Relaxed structures from a DFT study of the reaction SiH3(g) + H* → SiH4(g) (abstraction by a radical) at a surface Si atom on H-covered 4H-SiC(11-20)

They can include metastable forms and reference structures, such as a clean host or a free molecule. Learned potentials proposed many of the starting structures, and made any amorphous part.

A slab (C40H35Si41, net moment 1 μB), relaxed in r2SCAN+rVV10 with the first 32 atoms held:
116
Lattice="10.6518 0 0 0 10.0684 0 0 0 22.5" pbc="T T F"
H 0.185 2.021 6
H 5.511 2.021 6
H 3.736 4.538 6
H 9.062 4.538 6
H 1.59 7.055 6
H 6.916 7.055 6
H 3.365 9.572 6
H 8.691 9.572 6
H 3.172 2.25 6.335
H 8.498 2.25 6.335
H 1.397 4.767 6.335
H 6.723 4.767 6.335
H 3.929 7.284 6.335
H 9.255 7.284 6.335
H 0.379 9.801 6.335
H 5.704 9.801 6.335
Si 2.663 0 7.217
Si 7.989 0 7.217
C 2.663 1.89 7.217
C 7.989 1.89 7.217
Si 0.888 2.517 7.217
Si 6.213 2.517 7.217
C 0.888 4.407 7.217
C 6.213 4.407 7.217
Si 4.438 5.034 7.217
Si 9.764 5.034 7.217
C 4.438 6.924 7.217
C 9.764 6.924 7.217
Si 0.888 7.551 7.217
Si 6.213 7.551 7.217
C 0.888 9.441 7.217
C 6.213 9.441 7.217
Si 5.317 0.004 8.739
Si 10.643 0.004 8.739
C 5.325 1.895 8.743
C 10.65 1.895 8.742
Si 3.555 2.521 8.738
Si 8.88 2.521 8.739
C 3.555 4.402 8.742
C 8.88 4.402 8.745
Si 1.785 5.038 8.738
Si 7.11 5.038 8.739
C 1.776 6.929 8.743
C 7.102 6.929 8.744
Si 3.546 7.555 8.739
Si 8.872 7.555 8.739
C 3.546 9.436 8.745
C 8.872 9.436 8.745
Si 2.657 0.003 10.278
Si 7.984 0.003 10.28
C 2.663 1.895 10.272
C 7.989 1.895 10.276
Si 0.891 2.52 10.276
Si 6.216 2.519 10.279
C 0.892 4.407 10.272
C 6.218 4.406 10.276
Si 4.445 5.039 10.276
Si 9.769 5.037 10.279
C 4.437 6.929 10.275
C 9.763 6.929 10.275
Si 0.885 7.554 10.278
Si 6.21 7.554 10.279
C 0.883 9.44 10.274
C 6.209 9.44 10.275
Si 5.318 0.003 11.812
Si 10.645 0.004 11.811
C 5.322 1.892 11.816
C 10.649 1.893 11.811
Si 3.554 2.522 11.807
Si 8.881 2.524 11.811
C 3.549 4.402 11.808
C 8.88 4.405 11.818
Si 1.781 5.038 11.808
Si 7.107 5.038 11.812
C 1.777 6.927 11.815
C 7.104 6.925 11.816
Si 3.545 7.558 11.809
Si 8.872 7.557 11.811
C 3.548 9.44 11.817
C 8.875 9.439 11.817
Si 2.658 0.018 13.342
Si 7.984 0.015 13.341
C 2.645 1.89 13.317
C 7.972 1.887 13.32
Si 0.895 2.529 13.329
Si 6.218 2.521 13.339
C 0.866 4.389 13.312
C 6.192 4.384 13.322
Si 4.442 5.051 13.333
Si 9.773 5.05 13.342
C 4.453 6.928 13.324
C 9.783 6.923 13.32
Si 0.883 7.561 13.338
Si 6.21 7.559 13.337
C 0.913 9.424 13.316
C 6.239 9.422 13.315
H 3.156 2.274 14.208
H 8.478 2.258 14.219
H 1.394 4.733 14.213
H 6.707 4.731 14.227
H 3.949 7.318 14.217
H 9.275 7.294 14.218
H 0.399 9.771 14.223
H 5.724 9.768 14.221
H 5.531 2.048 14.578
H 0.193 2.057 14.561
H 9.088 4.584 14.584
H 1.573 7.092 14.577
H 6.899 7.088 14.576
H 3.349 9.621 14.58
H 8.671 9.619 14.582
H 2.177 3.34 16.235
H 1.702 0.99 16.566
Si 1.544 2.348 17.139
H 0.106 2.665 17.297
H 2.212 2.405 18.461
